Relaxed structures: NbS2

Sheets with different numbers of (0001) layers were taken from layered NbS2, stacked as in the bulk. Each sheet stands free in vacuum, and its atoms and in-plane lattice relaxed.

NbS2 (P-6m2), relaxed in LDA (GPAW):
{"group": "P-6m2", "cell": {"a": 3.273, "c": 22.871}, "sites": [["Nb", "1a", 0, 0, 0], ["Nb", "1f", "2/3", "1/3", 0.5], ["Nb", "2g", 0, 0, 0.2468], ["S", "2g", 0, 0, 0.4323], ["S", "2h", "1/3", "2/3", 0.1795], ["S", "2h", "1/3", "2/3", 0.3148], ["S", "2i", "2/3", "1/3", 0.0676]]}

NbS2 (P-6m2), relaxed in vdW-DF-C09 (SIESTA):
{"group": "P-6m2", "cell": {"a": 3.309, "c": 23.359}, "sites": [["Nb", "1a", 0, 0, 0], ["Nb", "1f", "2/3", "1/3", 0.5], ["Nb", "2g", 0, 0, 0.2475], ["S", "2g", 0, 0, 0.4326], ["S", "2h", "1/3", "2/3", 0.1805], ["S", "2h", "1/3", "2/3", 0.3151], ["S", "2i", "2/3", "1/3", 0.0673]]}

A sheet of NbS2 (P-6m2), 1 layer, relaxed in r2SCAN+D3(BJ) (our DFT code):
3
Lattice="3.3408 0 0 -1.6704 2.8933 0 0 0 16.1454" pbc="T T F"
S 0 1.929 6.521
Nb 0 0 8.073
S 0 1.929 9.625

A sheet of NbS2 (P-6m2), 1 layer, relaxed in rVV10 (our DFT code):
3
Lattice="3.3757 0 0 -1.6879 2.9235 0 0 0 16.1454" pbc="T T F"
S 0 1.949 6.499
Nb 0 0 8.073
S 0 1.949 9.647

A sheet of NbS2 (P-6m2), 1 layer, relaxed in LDA (GPAW):
3
Lattice="3.2748 0 0 -1.6374 2.836 0 0 0 16.1454" pbc="T T F"
S 0 1.891 6.525
Nb 0 0 8.073
S 0 1.891 9.62

A sheet of NbS2 (P-6m2), 1 layer, relaxed in vdW-DF-C09 (SIESTA):
3
Lattice="3.3089 0 0 -1.6545 2.8656 0 0 0 16.1454" pbc="T T F"
S 0 1.91 6.499
Nb 0 0 8.073
S 0 1.91 9.646

A sheet of NbS2 (P-6m2), 2 layers, relaxed in r2SCAN+D3(BJ) (our DFT code):
6
Lattice="3.3364 0 0 -1.6682 2.8894 0 0 0 22.1278" pbc="T T F"
S 0 1.926 6.517
Nb 0 0 8.076
S 0 1.926 9.621
S 1.668 0.963 12.504
Nb 0 0 14.049
S 1.668 0.963 15.609

A sheet of NbS2 (P-6m2), 2 layers, relaxed in rVV10 (our DFT code):
6
Lattice="3.3742 0 0 -1.6871 2.9222 0 0 0 22.1278" pbc="T T F"
S 0 1.948 6.476
Nb 0 0 8.057
S 0 1.948 9.625
S 1.687 0.974 12.5
Nb 0 0 14.068
S 1.687 0.974 15.649

A sheet of NbS2 (P-6m2), 2 layers, relaxed in LDA (GPAW):
6
Lattice="3.271 0 0 -1.6355 2.8328 0 0 0 22.1278" pbc="T T F"
S 0 1.889 6.655
Nb 0 0 8.214
S 0 1.889 9.755
S 1.636 0.944 12.371
Nb 0 0 13.911
S 1.636 0.944 15.47

A sheet of NbS2 (P-6m2), 2 layers, relaxed in vdW-DF-C09 (SIESTA):
6
Lattice="3.3074 0 0 -1.6537 2.8643 0 0 0 22.1278" pbc="T T F"
S 0 1.91 6.577
Nb 0 0 8.16
S 0 1.91 9.725
S 1.654 0.955 12.4
Nb 0 0 13.966
S 1.654 0.955 15.548

A sheet of NbS2 (P-6m2), 3 layers, relaxed in r2SCAN+D3(BJ) (our DFT code):
9
Lattice="3.3352 0 0 -1.6676 2.8883 0 0 0 28.1996" pbc="T T F"
S 0 1.926 6.523
Nb 0 0 8.084
S 0 1.926 9.629
S 1.668 0.963 12.502
Nb 0 0 14.048
S 1.668 0.963 15.604
S 0 0 18.569
Nb 0 1.926 20.116
S 0 0 21.675

A sheet of NbS2 (P-6m2), 3 layers, relaxed in rVV10 (our DFT code):
9
Lattice="3.374 0 0 -1.687 2.922 0 0 0 28.1996" pbc="T T F"
S 0 1.948 6.464
Nb 0 0 8.046
S 0 1.948 9.614
S 1.687 0.974 12.48
Nb 0 0 14.049
S 1.687 0.974 15.628
S 0 0 18.583
Nb 0 1.948 20.153
S 0 0 21.734

A sheet of NbS2 (P-6m2), 3 layers, relaxed in LDA (GPAW):
9
Lattice="3.2702 0 0 -1.6351 2.8321 0 0 0 28.1996" pbc="T T F"
S 0 1.888 6.773
Nb 0 0 8.333
S 0 1.888 9.874
S 1.635 0.944 12.484
Nb 0 0 14.025
S 1.635 0.944 15.584
S 0 0 18.344
Nb 0 1.888 19.889
S 0 0 21.447

A sheet of NbS2 (P-6m2), 3 layers, relaxed in vdW-DF-C09 (SIESTA):
9
Lattice="3.3065 0 0 -1.6532 2.8635 0 0 0 28.1996" pbc="T T F"
S 0 1.909 6.649
Nb 0 0 8.233
S 0 1.909 9.799
S 1.653 0.955 12.47
Nb 0 0 14.036
S 1.653 0.955 15.617
S 0 0 18.408
Nb 0 1.909 19.979
S 0 0 21.56

A sheet of NbS2 (P-6m2), 4 layers, relaxed in r2SCAN+D3(BJ) (our DFT code):
12
Lattice="3.3344 0 0 -1.6672 2.8877 0 0 0 34.2689" pbc="T T F"
S 0 1.925 6.514
Nb 0 0 8.075
S 0 1.925 9.62
S 1.667 0.963 12.5
Nb 0 0 14.047
S 1.667 0.963 15.602
S 0 0 18.572
Nb 0 1.925 20.123
S 0 0 21.676
S 1.667 0.963 24.654
Nb 0 0 26.204
S 1.667 0.963 27.76

A sheet of NbS2 (P-6m2), 4 layers, relaxed in rVV10 (our DFT code):
12
Lattice="3.3737 0 0 -1.6869 2.9217 0 0 0 34.2689" pbc="T T F"
S 0 1.948 6.447
Nb 0 0 8.03
S 0 1.948 9.597
S 1.687 0.974 12.464
Nb 0 0 14.033
S 1.687 0.974 15.613
S 0 0 18.563
Nb 0 1.948 20.138
S 0 0 21.714
S 1.687 0.974 24.675
Nb 0 0 26.248
S 1.687 0.974 27.825

A sheet of NbS2 (P-6m2), 4 layers, relaxed in LDA (GPAW):
12
Lattice="3.27 0 0 -1.635 2.8319 0 0 0 34.2689" pbc="T T F"
S 0 1.888 6.877
Nb 0 0 8.438
S 0 1.888 9.979
S 1.635 0.944 12.588
Nb 0 0 14.13
S 1.635 0.944 15.688
S 0 0 18.451
Nb 0 1.888 20.002
S 0 0 21.555
S 1.635 0.944 24.329
Nb 0 0 25.879
S 1.635 0.944 27.43

A sheet of NbS2 (P-6m2), 4 layers, relaxed in vdW-DF-C09 (SIESTA):
12
Lattice="3.3063 0 0 -1.6532 2.8634 0 0 0 34.2689" pbc="T T F"
S 0 1.909 6.713
Nb 0 0 8.298
S 0 1.909 9.864
S 1.653 0.954 12.534
Nb 0 0 14.102
S 1.653 0.954 15.683
S 0 0 18.475
Nb 0 1.909 20.051
S 0 0 21.628
S 1.653 0.954 24.425
Nb 0 0 25.999
S 1.653 0.954 27.576
